Relaxed crystal structures

Sr2Cu3Co2N3 (P42/mmc), relaxed in r2SCAN:
{"group": "P4_2/mmc", "cell": {"a": 3.819, "c": 20.444}, "sites": [["Sr", "4g", 0, 0, 0.1533], ["Cu", "2c", 0, 0.5, 0], ["Cu", "4h", 0.5, 0.5, 0.0746], ["Co", "2d", 0, 0.5, 0.5], ["Co", "2f", 0.5, 0.5, 0.25], ["N", "2a", 0, 0, 0], ["N", "4h", 0.5, 0.5, 0.164]]}

Sr2Cu3Co2N3 (Pmmm), relaxed in r2SCAN:
{"group": "Pmmm", "cell": {"a": 3.784, "b": 3.845, "c": 10.885}, "sites": [["N", "1a", 0, 0, 0], ["Co", "1b", 0.5, 0, 0], ["Cu", "1e", 0, 0.5, 0], ["Cu", "2q", 0, 0, 0.1719], ["N", "2q", 0, 0, 0.3381], ["Co", "1c", 0, 0, 0.5], ["Sr", "2t", 0.5, 0.5, 0.3262]]}

Sr2Cu3Co2N3 (Cmcm), relaxed in r2SCAN:
{"group": "Cmcm", "cell": {"a": 3.774, "b": 40.866, "c": 3.775}, "sites": [["Cu", "4c", 0, 0.0204, 0.25], ["Cu", "4c", 0, 0.4799, 0.25], ["Co", "4c", 0, 0.9399, 0.25], ["Co", "4c", 0, 0.5601, 0.25], ["Cu", "4c", 0, 0.0985, 0.25], ["N", "4c", 0, 0.1425, 0.25], ["Sr", "4c", 0, 0.3614, 0.25], ["Sr", "4c", 0, 0.2082, 0.25], ["N", "4c", 0, 0.2997, 0.25], ["N", "4c", 0, 0.2692, 0.25]]}

Sr2Co2N3 (P-4m2), relaxed in r2SCAN:
{"group": "P-4m2", "cell": {"a": 3.669, "c": 7.945}, "sites": [["N", "1a", 0, 0, 0], ["Sr", "1b", 0.5, 0.5, 0], ["Sr", "1c", 0.5, 0.5, 0.5], ["Co", "2e", 0, 0, 0.2256], ["N", "2g", 0, 0.5, 0.2792]]}

Sr2Co2N3 (Pmmm), relaxed in r2SCAN:
{"group": "Pmmm", "cell": {"a": 3.823, "b": 3.841, "c": 7.13}, "sites": [["Co", "1a", 0, 0, 0], ["N", "1b", 0.5, 0, 0], ["N", "2q", 0, 0, 0.2625], ["Co", "1c", 0, 0, 0.5], ["Sr", "2t", 0.5, 0.5, 0.249]]}

Sr2Cu3Co2N3 (P4/nmm), relaxed in r2SCAN:
{"group": "P4/nmm", "origin": 2, "cell": {"a": 3.888, "c": 19.607}, "sites": [["Cu", "2c", 0.25, 0.25, 0.0034], ["Cu", "4f", 0.75, 0.25, 0.0874], ["N", "2c", 0.25, 0.25, 0.9024], ["Co", "2c", 0.25, 0.25, 0.1639], ["N", "2c", 0.25, 0.25, 0.2521], ["Sr", "2c", 0.25, 0.25, 0.7608], ["Co", "2c", 0.25, 0.25, 0.3427], ["N", "2c", 0.25, 0.25, 0.4312], ["Sr", "2c", 0.25, 0.25, 0.5643]]}

Sr2Cu3Co2N3 (P4mm), relaxed in r2SCAN:
{"group": "P4mm", "cell": {"a": 3.853, "c": 10.695}, "sites": [["N", "1a", 0, 0, 0], ["Cu", "2c", 0.5, 0, -0.0133], ["Cu", "1a", 0, 0, 0.1717], ["N", "1a", 0, 0, 0.34], ["Co", "1a", 0, 0, 0.504], ["N", "1a", 0, 0, 0.6672], ["Co", "1a", 0, 0, 0.8289], ["Sr", "1b", 0.5, 0.5, 0.337], ["Sr", "1b", 0.5, 0.5, 0.6844]]}

Sr2Cu3Co2N3 (Amm2), relaxed in r2SCAN:
{"group": "Amm2", "cell": {"a": 3.738, "b": 3.743, "c": 101.43}, "sites": [["Cu", "2a", 0, 0, 0], ["N", "2a", 0, 0, 0.0185], ["N", "2a", 0, 0, 0.0532], ["N", "2a", 0, 0, 0.0881], ["N", "2a", 0, 0, 0.1229], ["N", "2a", 0, 0, 0.1577], ["Co", "2a", 0, 0, 0.0357], ["Co", "2a", 0, 0, 0.0706], ["Co", "2a", 0, 0, 0.1056], ["Co", "2a", 0, 0, 0.1407], ["Sr", "2b", 0.5, 0, 0.516], ["Sr", "2b", 0.5, 0, 0.5528], ["Sr", "2b", 0.5, 0, 0.5881], ["Sr", "2b", 0.5, 0, 0.6234], ["Sr", "2b", 0.5, 0, 0.6598], ["Sr", "2a", 0, 0, 0.1902], ["Sr", "2a", 0, 0, 0.2524], ["Sr", "2a", 0, 0, 0.3135], ["Sr", "2b", 0.5, 0, 0.7215], ["Sr", "2b", 0.5, 0, 0.7839], ["N", "2a", 0, 0, 0.2148], ["N", "2a", 0, 0, 0.2272], ["N", "2a", 0, 0, 0.2767], ["N", "2a", 0, 0, 0.2892], ["N", "2b", 0.5, 0, 0.6845], ["N", "2b", 0.5, 0, 0.697], ["N", "2b", 0.5, 0, 0.7466], ["N", "2b", 0.5, 0, 0.759], ["N", "2b", 0.5, 0, 0.8117], ["N", "2b", 0.5, 0, 0.8247], ["Co", "2b", 0.5, 0, 0.3384], ["Co", "2a", 0, 0, 0.8383], ["Co", "2a", 0, 0, 0.3535], ["Co", "2b", 0.5, 0, 0.8548], ["Co", "2b", 0.5, 0, 0.3697], ["Co", "2a", 0, 0, 0.8696], ["Cu", "2a", 0, 0, 0.3863], ["Cu", "2b", 0.5, 0, 0.8863], ["Cu", "2b", 0.5, 0, 0.4026], ["Cu", "2a", 0, 0, 0.9027], ["Cu", "2a", 0, 0, 0.419], ["Cu", "2b", 0.5, 0, 0.9191], ["Cu", "2b", 0.5, 0, 0.4354], ["Cu", "2a", 0, 0, 0.9355], ["Cu", "2a", 0, 0, 0.4519], ["Cu", "2b", 0.5, 0, 0.9519], ["Cu", "2b", 0.5, 0, 0.4682], ["Cu", "2a", 0, 0, 0.9684], ["Cu", "2a", 0, 0, 0.4846], ["Cu", "2b", 0.5, 0, 0.9846]]}

Sr2Cu3Co2N3 (Pc), relaxed in r2SCAN:
{"group": "Pc", "cell": {"a": 6.341, "b": 13.668, "c": 8.818, "beta": 131.49}, "sites": [["Sr", "2a", 0, 0.1449, 0], ["Sr", "2a", 0.1959, 0.144, 0.4914], ["Sr", "2a", 0.4957, 0.2639, 0.0006], ["Sr", "2a", 0.6988, 0.2704, 0.493], ["Cu", "2a", 0.0951, 0.3542, 0.2442], ["Cu", "2a", 0.108, 0.4616, 0.7431], ["Cu", "2a", 0.3378, 0.4577, 0.1192], ["Cu", "2a", 0.5979, 0.065, 0.2453], ["Cu", "2a", 0.623, 0.4808, 0.9755], ["Cu", "2a", 0.8618, 0.4568, 0.3497], ["Co", "2a", 0.3196, 0.3641, 0.6125], ["Co", "2a", 0.3687, 0.0364, 0.8718], ["Co", "2a", 0.8268, 0.0384, 0.6177], ["Co", "2a", 0.8699, 0.3671, 0.8872], ["N", "2a", 0.0992, 0.1309, 0.7468], ["N", "2a", 0.2203, 0.3222, 0.1044], ["N", "2a", 0.466, 0.0933, 0.3773], ["N", "2a", 0.5987, 0.2769, 0.7442], ["N", "2a", 0.7304, 0.091, 0.1128], ["N", "2a", 0.9779, 0.319, 0.3864]]}
